Relaxed structures: I-42m Cu2ZnGeS4(001) on P42/nmc ZrO2(001)

1 cell of Cu2ZnGeS4(001) on 2 of ZrO2(001), with [100] along [110]; the film is strained by −3.4% and −3.4% in the plane and +4.2% along its normal. The learned potential PET-MAD placed the film on the substrate, for up to three pairs of terminations. DFT then relaxed up to 6 Å on each side of the interface, with the rest of the substrate held and the rest of the film rigid, and the same atoms of each slab alone.

The interface (10 Cu, 5 Ge, 28 O, 20 S, 5 Zn and 14 Zr atoms), relaxed in r2SCAN+rVV10:
82
Lattice="3.5958 3.5958 0 -3.5958 3.5958 0 0 0 60.48" pbc="T T F"
O -1.817 3.603 7.782
O 1.779 3.603 7.782
Zr 1.781 1.804 8.73
Zr 1.781 5.4 8.73
O -0.016 1.808 9.667
O -0.016 5.404 9.667
O -1.815 3.605 10.399
O 1.781 3.605 10.399
Zr -0.019 3.597 11.369
Zr 3.577 3.597 11.369
O -0.007 1.799 12.375
O -0.007 5.395 12.375
O -1.8 3.596 12.979
O 1.796 3.596 12.979
Zr -1.798 1.798 13.989
Zr 1.798 1.798 13.989
O 0 1.798 15.03
O 0 5.394 15.03
O -1.798 3.596 15.548
O 1.798 3.596 15.548
Zr 0 0 16.589
Zr 0 3.596 16.589
O 0 1.798 17.63
O 0 5.394 17.63
O -1.798 3.596 18.149
O 1.798 3.596 18.149
Zr -1.798 1.798 19.19
Zr 1.798 1.798 19.19
O 0.002 1.811 20.203
O -0.005 5.388 20.204
O -1.812 3.579 20.808
O 1.8 3.623 20.8
Zr -0.004 0.006 21.827
Zr 0.003 3.609 21.785
O 0.076 1.826 22.77
O -0.228 5.383 22.761
O -1.942 3.508 23.542
O 1.761 3.705 23.527
Zr 1.725 1.809 24.353
Zr 1.729 5.403 24.61
O -0.005 1.912 25.389
O -0.141 5.334 25.384
Cu -0.1 3.627 26.577
S -2.076 3.553 27.516
S 1.886 3.71 27.512
Zn 1.707 1.833 28.865
Ge 1.706 5.43 28.919
S -0.125 1.848 30.289
S -0.059 5.416 30.289
Cu 3.503 3.632 31.642
Cu -0.094 3.632 31.662
S 1.703 3.587 33.016
S -1.89 3.68 33.017
Ge 1.7 1.835 34.408
Zn 1.699 5.431 34.407
S -0.053 1.832 35.799
S -0.144 5.43 35.801
Cu -0.092 3.629 37.165
Cu 3.502 3.632 37.164
S -1.893 3.587 38.531
S 1.705 3.68 38.531
Zn 1.699 1.835 39.922
Ge 1.7 5.431 39.922
S -0.144 1.834 41.316
S -0.053 5.428 41.314
Cu -0.094 3.632 42.679
Cu 3.504 3.629 42.679
S 1.703 3.587 44.045
S -1.89 3.68 44.046
Ge 1.7 1.835 45.437
Zn 1.699 5.431 45.436
S -0.053 1.832 46.828
S -0.144 5.43 46.83
Cu -0.09 3.629 48.186
Cu 3.507 3.63 48.214
S -1.873 3.605 49.554
S 1.69 3.676 49.553
Ge 1.702 5.437 50.94
Zn 1.702 1.843 50.995
S -0.18 1.594 52.361
S -0.014 5.697 52.363
Cu -0.111 3.646 52.684

The strained slab of I-42m Cu2ZnGeS4(001) alone (10 Cu, 5 Ge, 20 S and 5 Zn atoms), relaxed in r2SCAN+rVV10:
40
Lattice="3.5958 3.5958 0 -3.5958 3.5958 0 0 0 40.32" pbc="T T F"
Cu -0.096 3.647 7.397
S -2.152 3.562 7.71
S 1.962 3.728 7.71
Zn 1.704 1.847 9.088
Ge 1.704 5.443 9.148
S -0.126 1.865 10.527
S -0.061 5.427 10.528
Cu -0.091 3.646 11.9
Cu 3.505 3.646 11.877
S 1.705 3.602 13.253
S -1.888 3.695 13.254
Ge 1.702 1.85 14.645
Zn 1.702 5.446 14.644
S -0.05 1.847 16.036
S -0.142 5.445 16.038
Cu -0.09 3.644 17.402
Cu 3.504 3.647 17.401
S -1.891 3.602 18.768
S 1.708 3.695 18.769
Zn 1.702 1.85 20.159
Ge 1.702 5.446 20.16
S -0.142 1.849 21.553
S -0.05 5.443 21.551
Cu -0.092 3.647 22.916
Cu 3.506 3.644 22.917
S 1.705 3.602 24.283
S -1.888 3.695 24.283
Ge 1.702 1.85 25.674
Zn 1.702 5.446 25.674
S -0.05 1.847 27.066
S -0.142 5.445 27.067
Cu -0.088 3.644 28.423
Cu 3.509 3.646 28.452
S -1.871 3.62 29.791
S 1.692 3.691 29.791
Zn 1.704 1.858 31.232
Ge 1.704 5.453 31.177
S -0.177 1.609 32.599
S -0.011 5.712 32.6
Cu -0.109 3.661 32.921
